Relaxed structures from a DFT study of Mo on Zr's site in free-standing monolayer 1T-ZrSe2

They can include metastable forms and reference structures, such as a clean host or a free molecule. Learned potentials proposed many of the starting structures, and made any amorphous part.

A slab (MoSe72Zr35, net moment 2 μB), relaxed in HSE06:
108
Lattice="22.7534 0 0 -11.3767 19.705 0 0 0 19" pbc="T T F"
Se 20.935 1.046 7.903
Se 13.27 1.089 7.938
Se 17.073 1.087 7.907
Se 3.778 4.345 7.943
Se 0.021 4.364 7.911
Se 15.168 4.374 7.932
Se 18.966 4.368 7.907
Se 1.899 7.648 7.935
Se 5.685 7.646 7.946
Se -1.892 7.655 7.928
Se 17.064 7.66 7.939
Se -3.796 10.947 7.944
Se -0.002 10.94 7.934
Se 3.797 10.938 7.933
Se 7.591 10.947 7.943
Se -1.904 14.23 7.947
Se 1.895 14.228 7.932
Se 5.699 14.229 7.931
Se 9.499 14.252 7.94
Se -0.007 17.511 7.942
Se 3.797 17.509 7.925
Se 7.608 17.499 7.909
Se 1.828 1.025 7.973
Se 5.658 1.073 7.973
Se 9.468 1.087 7.956
Se 7.576 4.368 7.956
Se 11.371 4.374 7.95
Se 9.478 7.657 7.956
Se 13.269 7.661 7.95
Se 11.378 10.951 7.954
Se 15.165 10.954 7.956
Se -5.699 14.241 7.962
Se 13.272 14.261 7.973
Se -7.616 17.526 7.98
Se -3.811 17.511 7.961
Se 11.398 17.605 7.972
Zr 19.017 0 9.433
Zr 20.878 3.235 9.43
Mo -0.001 0.001 9.501
Zr 1.882 3.254 9.492
Zr 5.679 3.262 9.512
Zr 9.478 3.274 9.513
Zr 13.277 3.274 9.498
Zr 17.078 3.27 9.473
Zr -3.782 6.549 9.485
Zr -0.008 6.55 9.492
Zr 3.787 6.556 9.503
Zr 7.58 6.557 9.517
Zr 11.378 6.562 9.515
Zr 15.175 6.56 9.5
Zr -1.899 9.845 9.498
Zr 1.893 9.843 9.491
Zr 5.689 9.848 9.499
Zr 13.276 9.849 9.512
Zr 17.064 9.848 9.506
Zr 9.482 9.85 9.513
Zr -3.799 13.134 9.514
Zr -0.001 13.133 9.497
Zr 3.796 13.136 9.486
Zr 7.59 13.142 9.497
Zr 11.384 13.142 9.511
Zr 15.158 13.149 9.522
Zr -5.702 16.425 9.533
Zr -1.901 16.42 9.512
Zr 1.9 16.419 9.495
Zr 5.699 16.431 9.488
Zr 9.499 16.442 9.493
Zr -3.813 19.7 9.521
Zr 0 19.698 9.504
Zr 3.812 19.698 9.484
Zr -9.505 16.462 9.564
Zr -7.641 19.694 9.563
Se -0.02 2.087 11.021
Se 15.19 2.181 11.046
Se 18.997 2.166 11.019
Se -1.893 5.429 11.029
Se 17.078 5.451 11.047
Se 1.902 12.035 11.05
Se 3.805 15.325 11.048
Se 5.723 18.62 11.027
Se 9.55 18.665 11.019
Se 3.765 2.197 11.085
Se 7.576 2.185 11.08
Se 11.383 2.183 11.067
Se 1.878 5.435 11.056
Se 5.676 5.465 11.07
Se 9.478 5.466 11.076
Se 13.281 5.463 11.065
Se -3.787 8.738 11.054
Se 0.002 8.741 11.052
Se 3.787 8.745 11.057
Se 15.172 8.747 11.068
Se 7.578 8.757 11.069
Se 11.376 8.755 11.074
Se -5.688 12.035 11.073
Se -1.892 12.032 11.062
Se 5.693 12.046 11.054
Se 9.476 12.048 11.066
Se 13.266 12.042 11.079
Se -7.594 15.329 11.097
Se -3.793 15.322 11.078
Se 0.007 15.32 11.06
Se 7.601 15.349 11.052
Se 11.353 15.334 11.084
Se -5.699 18.608 11.095
Se -1.894 18.605 11.071
Se 1.911 18.606 11.052
Se -9.557 18.65 11.093

A slab (MoSe72Zr35, charge +2), relaxed in rev-vdW-DF2:
108
Lattice="22.6628 0 0 -11.3314 19.6266 0 0 0 19" pbc="T T F"
Se -7.587 17.428 7.839
Se 1.761 1.055 7.9
Se 5.683 1.099 7.868
Se 9.463 1.113 7.932
Se 17.031 1.127 7.943
Se -0.084 4.308 7.902
Se 3.807 4.386 7.866
Se 7.567 4.366 7.942
Se -1.895 7.597 7.893
Se 1.904 7.601 7.886
Se 5.697 7.639 7.928
Se 16.994 7.58 7.936
Se -3.792 10.886 7.876
Se 0.009 10.888 7.861
Se 3.795 10.887 7.888
Se 7.589 10.915 7.928
Se 11.329 10.898 7.949
Se 15.098 10.877 7.912
Se -5.673 14.179 7.866
Se -1.889 14.175 7.857
Se 1.902 14.181 7.862
Se 5.691 14.167 7.882
Se 9.478 14.177 7.861
Se 13.197 14.174 7.888
Se -3.787 17.464 7.876
Se -0.006 17.471 7.892
Se 3.78 17.48 7.899
Se 7.551 17.505 7.9
Se 20.88 0.986 7.952
Se 13.249 1.115 7.953
Se 18.889 4.287 7.966
Se 11.341 4.368 7.986
Se 15.11 4.35 7.996
Se 9.462 7.625 7.971
Se 13.223 7.622 7.976
Se 11.306 17.656 7.985
Zr 1.942 3.226 9.345
Zr 3.723 0.021 9.358
Zr -1.875 9.797 9.439
Zr -7.561 13.101 9.445
Zr -3.779 13.084 9.442
Zr -0.023 13.081 9.435
Zr 3.764 13.086 9.448
Zr 1.888 16.339 9.448
Zr 5.669 16.342 9.441
Zr 9.453 16.269 9.368
Zr -5.662 16.358 9.444
Zr 11.293 -0.002 9.511
Zr 18.777 0.017 9.516
Zr 5.69 3.28 9.489
Zr 9.448 3.261 9.55
Zr 0.033 6.537 9.457
Zr 3.761 6.528 9.514
Zr -3.795 6.57 9.5
Zr 7.554 6.553 9.542
Zr -5.663 9.839 9.482
Zr 1.895 9.827 9.457
Zr 5.664 9.785 9.5
Zr 13.228 9.794 9.539
Zr 7.525 13.05 9.508
Zr 11.366 13.075 9.522
Zr -9.427 16.394 9.463
Zr -1.886 16.358 9.451
Zr -3.825 19.616 9.485
Zr 3.712 19.618 9.527
Zr -1.904 3.319 9.574
Zr 13.217 3.285 9.587
Zr 16.98 3.29 9.614
Zr 11.306 6.54 9.579
Zr 15.093 6.546 9.572
Zr 9.457 9.828 9.552
Mo 22.331 0.017 9.66
Se 0.054 2.069 11.025
Se 3.719 2.147 11.015
Se 1.888 5.408 11.033
Se -0.004 8.707 11.036
Se -5.654 12 11.046
Se -1.884 11.993 11.022
Se 1.885 11.991 11.032
Se -7.572 15.286 11.041
Se -3.797 15.267 11.026
Se -0.006 15.254 11.029
Se 3.779 15.263 11.037
Se 7.591 15.324 11.035
Se 11.294 15.317 11.044
Se -9.55 18.589 10.954
Se -5.728 18.552 11.021
Se 15.103 2.147 11.146
Se 18.887 2.143 11.137
Se 7.514 2.16 11.09
Se 11.31 2.152 11.131
Se -1.841 5.419 11.112
Se 5.65 5.425 11.09
Se 9.434 5.449 11.141
Se 17.031 5.472 11.14
Se -3.743 8.713 11.066
Se 3.77 8.737 11.069
Se 7.537 8.731 11.113
Se 11.341 8.744 11.138
Se 15.13 8.748 11.113
Se 5.665 12.031 11.071
Se 9.445 12.022 11.095
Se 13.245 12.039 11.088
Se -1.899 18.512 11.067
Se 1.906 18.503 11.088
Se 5.707 18.498 11.102
Se 13.231 5.45 11.161
Se 9.503 18.559 11.16

A slab (MoSe72Zr35, charge +1, net moment 1 μB), relaxed in rev-vdW-DF2:
108
Lattice="22.6628 0 0 -11.3314 19.6266 0 0 0 19" pbc="T T F"
Se 1.786 1.044 7.93
Se 20.876 1.044 7.929
Se 5.634 1.084 7.901
Se 9.432 1.098 7.915
Se 13.23 1.097 7.914
Se 17.029 1.084 7.899
Se 0.001 4.32 7.912
Se 3.753 4.345 7.914
Se 18.909 4.346 7.912
Se 7.544 4.354 7.924
Se 11.331 4.372 7.932
Se 15.118 4.354 7.923
Se -1.883 7.614 7.889
Se 1.883 7.614 7.89
Se 5.681 7.638 7.912
Se 9.443 7.635 7.942
Se 13.22 7.635 7.942
Se 16.982 7.638 7.911
Se -3.79 10.889 7.882
Se 0 10.903 7.865
Se 3.79 10.888 7.883
Se 7.584 10.926 7.921
Se 15.078 10.927 7.921
Se -5.692 14.179 7.897
Se -1.898 14.191 7.866
Se 1.899 14.191 7.866
Se 5.692 14.179 7.898
Se -7.618 17.41 7.915
Se 7.618 17.411 7.914
Se -3.797 17.47 7.889
Se 0 17.457 7.885
Se 3.797 17.47 7.888
Se 11.33 17.51 7.88
Se 11.331 10.913 7.957
Se 9.487 14.224 7.955
Se 13.176 14.225 7.955
Zr 3.719 0.032 9.44
Zr 18.945 0.032 9.44
Zr -3.777 13.1 9.44
Zr 0 13.061 9.435
Zr 3.777 13.101 9.441
Mo 11.332 19.354 9.406
Zr 11.331 0.014 9.487
Zr -1.83 3.226 9.533
Zr 1.829 3.226 9.536
Zr 5.652 3.27 9.491
Zr 9.429 3.257 9.504
Zr 13.233 3.257 9.503
Zr 17.011 3.27 9.489
Zr 3.76 6.492 9.474
Zr 7.556 6.546 9.513
Zr 11.331 6.511 9.526
Zr 15.106 6.546 9.512
Zr 18.902 6.493 9.473
Zr 0 6.55 9.477
Zr -5.645 9.784 9.49
Zr -1.898 9.81 9.456
Zr 1.898 9.81 9.457
Zr 5.644 9.784 9.491
Zr 9.457 9.804 9.534
Zr 13.206 9.804 9.534
Zr 7.537 13.04 9.496
Zr 15.125 13.039 9.496
Zr -5.654 16.382 9.465
Zr -1.877 16.358 9.464
Zr 1.877 16.358 9.464
Zr 5.655 16.383 9.466
Zr -3.798 19.62 9.509
Zr 3.799 19.62 9.507
Zr 11.331 13.095 9.572
Zr -9.383 16.319 9.593
Zr 9.384 16.32 9.591
Se 0 8.718 11.045
Se -1.881 12 11.027
Se 1.881 12 11.027
Se -3.78 15.259 11.042
Se 0 15.265 11.036
Se 3.78 15.26 11.042
Se -0.001 2.082 11.05
Se 3.757 2.131 11.079
Se 18.905 2.132 11.078
Se 7.535 2.185 11.082
Se 11.332 2.171 11.082
Se 15.128 2.185 11.081
Se -1.889 5.449 11.073
Se 1.889 5.449 11.074
Se 5.638 5.439 11.078
Se 9.437 5.447 11.098
Se 13.227 5.447 11.097
Se 17.024 5.439 11.077
Se -3.768 8.74 11.059
Se 3.768 8.74 11.06
Se 7.534 8.717 11.091
Se 11.332 8.73 11.115
Se 15.13 8.717 11.091
Se -5.658 12.024 11.065
Se 5.658 12.024 11.066
Se 9.418 11.998 11.112
Se 13.246 11.998 11.112
Se -7.54 15.304 11.12
Se 7.541 15.304 11.119
Se 11.331 15.269 11.135
Se -5.7 18.535 11.055
Se -1.897 18.529 11.059
Se 1.897 18.529 11.059
Se 5.7 18.536 11.054
Se -9.569 18.605 11.064
Se 9.568 18.605 11.063

A slab (MoSe72Zr35, net moment 2 μB), relaxed in rev-vdW-DF2:
108
Lattice="22.6628 0 0 -11.3314 19.6266 0 0 0 19" pbc="T T F"
Se 1.808 1.03 7.878
Se 20.859 1.045 7.942
Se 5.648 1.089 7.893
Se 9.443 1.089 7.917
Se 13.237 1.093 7.93
Se 17.038 1.071 7.937
Se -0.008 4.333 7.9
Se 3.748 4.344 7.901
Se 7.547 4.358 7.912
Se 11.331 4.368 7.926
Se 15.119 4.354 7.928
Se 18.893 4.354 7.92
Se -1.886 7.615 7.914
Se 1.875 7.629 7.908
Se 5.661 7.627 7.916
Se 9.442 7.64 7.925
Se 13.221 7.634 7.935
Se 16.988 7.644 7.922
Se -3.782 10.897 7.911
Se -0.005 10.906 7.909
Se 3.778 10.908 7.916
Se 7.551 10.917 7.927
Se 11.335 10.917 7.934
Se 15.083 10.929 7.923
Se -5.678 14.176 7.909
Se -1.891 14.19 7.907
Se 1.899 14.18 7.918
Se 5.674 14.2 7.929
Se 9.454 14.206 7.946
Se 13.19 14.222 7.917
Se -7.587 17.43 7.89
Se 0.005 17.448 7.917
Se -3.789 17.456 7.903
Se 3.797 17.455 7.931
Se 7.601 17.452 7.941
Se 11.305 17.542 7.909
Zr 3.68 0.015 9.431
Zr 11.322 0.007 9.5
Zr 18.949 0.019 9.519
Zr -1.84 3.187 9.5
Zr 1.841 3.224 9.481
Zr 5.645 3.246 9.473
Zr 9.434 3.268 9.495
Zr 13.234 3.252 9.506
Zr 17.012 3.275 9.5
Zr -3.752 6.498 9.5
Zr -0.011 6.531 9.5
Zr 3.767 6.51 9.479
Zr 7.535 6.538 9.496
Zr 11.334 6.527 9.514
Zr 15.101 6.551 9.509
Zr -5.649 9.785 9.501
Zr -1.892 9.822 9.491
Zr 1.899 9.792 9.494
Zr 5.665 9.825 9.5
Zr 9.439 9.802 9.502
Zr 13.207 9.832 9.523
Zr -7.545 13.067 9.5
Zr -3.787 13.106 9.477
Zr 0.01 13.074 9.487
Zr 3.783 13.091 9.505
Zr 7.574 13.109 9.503
Zr 11.299 13.108 9.519
Zr -9.433 16.34 9.5
Zr -5.669 16.394 9.482
Zr -1.876 16.354 9.498
Zr 1.902 16.369 9.504
Zr 5.699 16.362 9.527
Mo -11.264 19.508 9.5
Zr -3.809 19.621 9.497
Zr 3.809 19.618 9.521
Zr 9.479 16.448 9.568
Se -0.003 2.085 11.058
Se 3.748 2.142 11.059
Se 7.528 2.186 11.071
Se 11.327 2.182 11.084
Se 15.119 2.191 11.092
Se 18.914 2.173 11.099
Se -1.886 5.441 11.079
Se 1.886 5.407 11.063
Se 5.648 5.439 11.069
Se 9.433 5.446 11.082
Se 17.011 5.442 11.086
Se 13.221 5.457 11.092
Se -3.783 8.737 11.078
Se 0.001 8.71 11.072
Se 3.766 8.71 11.07
Se 7.549 8.72 11.083
Se 11.319 8.733 11.093
Se 15.117 8.724 11.09
Se -5.675 12.029 11.077
Se -1.89 11.994 11.066
Se 1.884 11.997 11.074
Se 5.668 11.993 11.083
Se 9.44 12.009 11.097
Se 13.226 12.006 11.091
Se -7.58 15.316 11.083
Se -3.79 15.268 11.067
Se -0.006 15.27 11.075
Se 3.784 15.269 11.089
Se 7.564 15.28 11.106
Se 11.361 15.287 11.11
Se -5.698 18.542 11.054
Se -1.898 18.545 11.073
Se 1.896 18.538 11.084
Se -9.512 18.607 11.091
Se 5.696 18.553 11.099
Se 9.536 18.575 11.122

A slab (MoSe72Zr35, charge -1, net moment 3 μB), relaxed in rev-vdW-DF2:
108
Lattice="22.6628 0 0 -11.3314 19.6266 0 0 0 19" pbc="T T F"
Se 1.819 1.049 7.895
Se 20.844 1.048 7.892
Se 5.635 1.074 7.916
Se 9.434 1.079 7.916
Se 13.228 1.078 7.916
Se 17.026 1.072 7.913
Se 0.002 4.338 7.914
Se 3.748 4.345 7.917
Se 18.915 4.344 7.912
Se 7.542 4.355 7.904
Se 11.331 4.358 7.904
Se 15.12 4.355 7.9
Se -1.875 7.625 7.929
Se 1.877 7.625 7.932
Se 5.652 7.632 7.921
Se 9.439 7.636 7.907
Se 13.222 7.636 7.905
Se 17.01 7.632 7.916
Se -3.77 10.908 7.931
Se 0.001 10.9 7.941
Se 3.771 10.908 7.935
Se 7.549 10.916 7.922
Se 11.331 10.918 7.908
Se 15.113 10.917 7.92
Se -5.668 14.189 7.934
Se -1.891 14.176 7.941
Se 1.892 14.175 7.942
Se 5.667 14.189 7.935
Se 9.444 14.207 7.92
Se 13.219 14.209 7.921
Se -3.791 17.437 7.932
Se 0 17.436 7.931
Se 3.791 17.437 7.932
Se -7.575 17.457 7.919
Se 7.576 17.455 7.917
Se 11.333 17.525 7.897
Mo 0.001 0 9.5
Zr 3.675 -0.001 9.502
Zr 7.514 0 9.499
Zr 11.331 0 9.499
Zr 15.149 0 9.499
Zr 18.985 0.001 9.498
Zr -1.839 3.183 9.495
Zr 1.838 3.184 9.499
Zr 5.635 3.253 9.474
Zr 9.433 3.263 9.479
Zr 13.228 3.262 9.478
Zr 17.025 3.256 9.468
Zr -3.757 6.507 9.496
Zr 0 6.508 9.526
Zr 3.757 6.507 9.503
Zr 7.542 6.538 9.482
Zr 11.331 6.542 9.484
Zr 15.12 6.539 9.479
Zr -5.666 9.813 9.5
Zr -1.892 9.801 9.52
Zr 1.891 9.8 9.522
Zr 5.666 9.813 9.506
Zr 9.44 9.826 9.485
Zr 13.223 9.827 9.483
Zr -7.573 13.12 9.505
Zr -3.789 13.089 9.522
Zr 0.001 13.084 9.52
Zr 3.79 13.087 9.524
Zr 7.577 13.12 9.504
Zr 11.332 13.119 9.479
Zr -5.697 16.374 9.529
Zr -1.899 16.364 9.521
Zr 1.897 16.364 9.521
Zr 5.693 16.372 9.529
Zr 9.49 16.445 9.502
Zr 13.167 16.441 9.505
Se -0.002 2.101 11.103
Se 3.756 2.169 11.084
Se 7.541 2.187 11.069
Se 11.332 2.189 11.068
Se 15.123 2.189 11.066
Se 18.906 2.17 11.08
Se -1.889 5.417 11.081
Se 1.887 5.417 11.084
Se 5.665 5.435 11.071
Se 9.441 5.449 11.062
Se 13.224 5.449 11.06
Se 16.998 5.435 11.066
Se -3.783 8.708 11.082
Se -0.001 8.708 11.098
Se 3.782 8.709 11.086
Se 7.562 8.717 11.074
Se 11.332 8.724 11.064
Se 15.103 8.717 11.07
Se -5.679 11.994 11.085
Se -1.892 11.991 11.097
Se 1.891 11.992 11.099
Se 5.679 11.995 11.088
Se 9.456 12.002 11.075
Se 13.207 12.001 11.074
Se -7.582 15.283 11.088
Se -3.788 15.272 11.099
Se 0 15.269 11.097
Se 3.789 15.273 11.1
Se 7.584 15.284 11.087
Se 11.331 15.29 11.088
Se -1.897 18.548 11.082
Se 1.896 18.548 11.082
Se -9.513 18.578 11.108
Se -5.695 18.553 11.085
Se 5.695 18.554 11.084
Se 9.511 18.578 11.105
